Relaxed crystal structures

Ho3Ir3Ga8 (Immm), relaxed in r2SCAN:
{"group": "Immm", "cell": {"a": 4.156, "b": 9.732, "c": 12.258}, "sites": [["Ho", "2a", 0, 0, 0], ["Ho", "4i", 0, 0, 0.3313], ["Ir", "2d", 0.5, 0, 0.5], ["Ir", "4h", 0, 0.2223, 0.5], ["Ga", "8l", 0, 0.2842, 0.1234], ["Ga", "8l", 0, 0.3707, 0.3296]]}

Ho5Ir3 (P63/mcm), relaxed in r2SCAN:
{"group": "P6_3/mcm", "cell": {"a": 8.234, "c": 6.157}, "sites": [["Ho", "4d", "1/3", "2/3", 0], ["Ho", "6g", 0.2632, 0, 0.25], ["Ir", "6g", 0.6122, 0, 0.25]]}

HoIrGa (Pnma), relaxed in r2SCAN:
{"group": "Pnma", "cell": {"a": 6.779, "b": 4.259, "c": 7.734}, "sites": [["Ho", "4c", 0.0252, 0.25, 0.6865], ["Ir", "4c", 0.2688, 0.25, 0.3868], ["Ga", "4c", 0.1536, 0.25, 0.0675]]}

BaIrGa (P4/nmm), relaxed in r2SCAN:
{"group": "P4/nmm", "origin": 2, "cell": {"a": 4.404, "c": 7.68}, "sites": [["Ba", "2c", 0.25, 0.25, 0.6629], ["Ir", "2c", 0.25, 0.25, 0.1648], ["Ga", "2a", 0.75, 0.25, 0]]}

SrIrGa (P4/nmm), relaxed in r2SCAN:
{"group": "P4/nmm", "origin": 2, "cell": {"a": 4.362, "c": 7.133}, "sites": [["Sr", "2c", 0.25, 0.25, 0.6582], ["Ir", "2c", 0.25, 0.25, 0.1806], ["Ga", "2a", 0.75, 0.25, 0]]}

BaIrGa (P4/nmm), relaxed in r2SCAN:
{"group": "P4/nmm", "origin": 2, "cell": {"a": 4.441, "c": 8.231}, "sites": [["Ba", "2c", 0.25, 0.25, 0.7024], ["Ga", "2c", 0.25, 0.25, 0.1453], ["Ir", "2a", 0.75, 0.25, 0]]}

BaHo3Ir3 (P4/nmm), relaxed in r2SCAN:
{"group": "P4/nmm", "origin": 2, "cell": {"a": 4.728, "c": 15}, "sites": [["Ba", "2c", 0.25, 0.25, 0.5733], ["Ho", "2a", 0.75, 0.25, 0], ["Ho", "4f", 0.75, 0.25, 0.2289], ["Ir", "2c", 0.25, 0.25, 0.114], ["Ir", "2c", 0.25, 0.25, 0.8815], ["Ir", "2c", 0.25, 0.25, 0.3377]]}

Ba2IrGa (P21/m), relaxed in r2SCAN:
{"group": "P2_1/m", "cell": {"a": 9.324, "b": 4.384, "c": 6.856, "beta": 109.2}, "sites": [["Ba", "2e", 0.0864, 0.75, 0.2712], ["Ba", "2e", 0.5466, 0.75, 0.2661], ["Ir", "2e", 0.2629, 0.25, 0.0411], ["Ga", "2e", 0.7823, 0.25, 0.1353]]}

Ba3Ir2Ga2 (C2/m), relaxed in r2SCAN:
{"group": "C2/m", "cell": {"a": 20.033, "b": 4.319, "c": 9.762, "beta": 104.46}, "sites": [["Ba", "2a", 0, 0, 0], ["Ba", "2c", 0, 0, 0.5], ["Ba", "4i", 0.6812, 0, 0.1051], ["Ba", "4i", 0.6843, 0, 0.5803], ["Ir", "4i", 0.1243, 0, 0.3143], ["Ir", "4i", 0.4305, 0, 0.2125], ["Ga", "4i", 0.5581, 0, 0.2803], ["Ga", "4i", 0.8712, 0, 0.1874]]}

Ba2IrGa (Pmmn), relaxed in r2SCAN:
{"group": "Pmmn", "origin": 2, "cell": {"a": 4.887, "b": 4.519, "c": 11.611}, "sites": [["Ba", "2a", 0.25, 0.25, 0.588], ["Ba", "2b", 0.25, 0.75, 0.8755], ["Ir", "2a", 0.25, 0.25, 0.3031], ["Ga", "2b", 0.25, 0.75, 0.2134]]}

Ba2IrGa (Pmmn), relaxed in r2SCAN:
{"group": "Pmmn", "origin": 2, "cell": {"a": 5.361, "b": 4.85, "c": 9.859}, "sites": [["Ba", "2a", 0.25, 0.25, 0.5691], ["Ba", "2b", 0.25, 0.75, 0.8921], ["Ir", "2a", 0.25, 0.25, 0.2639], ["Ga", "2b", 0.25, 0.75, 0.2418]]}

Ba2IrGa (Pnma), relaxed in r2SCAN:
{"group": "Pnma", "cell": {"a": 19.827, "b": 5.274, "c": 4.864}, "sites": [["Ba", "4c", 0.042, 0.25, 0.2086], ["Ba", "4c", 0.2074, 0.25, 0.8707], ["Ir", "4c", 0.3753, 0.25, 0.5344], ["Ga", "4c", 0.3766, 0.25, 0.0346]]}

Ba2IrGa (P-3m1), relaxed in r2SCAN:
{"group": "P-3m1", "cell": {"a": 5.487, "c": 4.868}, "sites": [["Ba", "2d", "1/3", "2/3", 0.1992], ["Ir", "1a", 0, 0, 0], ["Ga", "1b", 0, 0, 0.5]]}

Ba4Ir3Ga (P-3m1), relaxed in r2SCAN:
{"group": "P-3m1", "cell": {"a": 5.352, "c": 9.858}, "sites": [["Ba", "2d", "1/3", "2/3", 0.1499], ["Ba", "2d", "1/3", "2/3", 0.622], ["Ir", "2c", 0, 0, 0.2443], ["Ir", "1b", 0, 0, 0.5], ["Ga", "1a", 0, 0, 0]]}

Ba3Ir2Ga (P63/mmc), relaxed in r2SCAN:
{"group": "P6_3/mmc", "cell": {"a": 5.374, "c": 14.775}, "sites": [["Ba", "4f", "1/3", "2/3", 0.099], ["Ba", "2d", "1/3", "2/3", 0.75], ["Ir", "4e", 0, 0, 0.1635], ["Ga", "2a", 0, 0, 0]]}

Ba3Ir2Ga (P-31m), relaxed in r2SCAN:
{"group": "P-31m", "cell": {"a": 9.417, "c": 4.872}, "sites": [["Ba", "6k", 0.329, 0, 0.2229], ["Ir", "1a", 0, 0, 0], ["Ir", "1b", 0, 0, 0.5], ["Ir", "2c", "1/3", "2/3", 0], ["Ga", "2d", "1/3", "2/3", 0.5]]}

Ba3Ir2Ga (Cm), relaxed in r2SCAN:
{"group": "Cm", "cell": {"a": 7.588, "b": 13.144, "c": 9.277, "beta": 106.57}, "sites": [["Ba", "2a", 0.748, 0, 0.244], ["Ba", "2a", 0.5776, 0, 0.754], ["Ba", "4b", 0.234, 0.1619, 0.2454], ["Ba", "4b", 0.0625, 0.1621, 0.7538], ["Ir", "2a", -0.011, 0, -0.0008], ["Ir", "2a", 0.3258, 0, 0.0002], ["Ir", "4b", 0.8173, 0.1679, -0.0006], ["Ga", "4b", 0.4862, 0.1674, -0.0007]]}
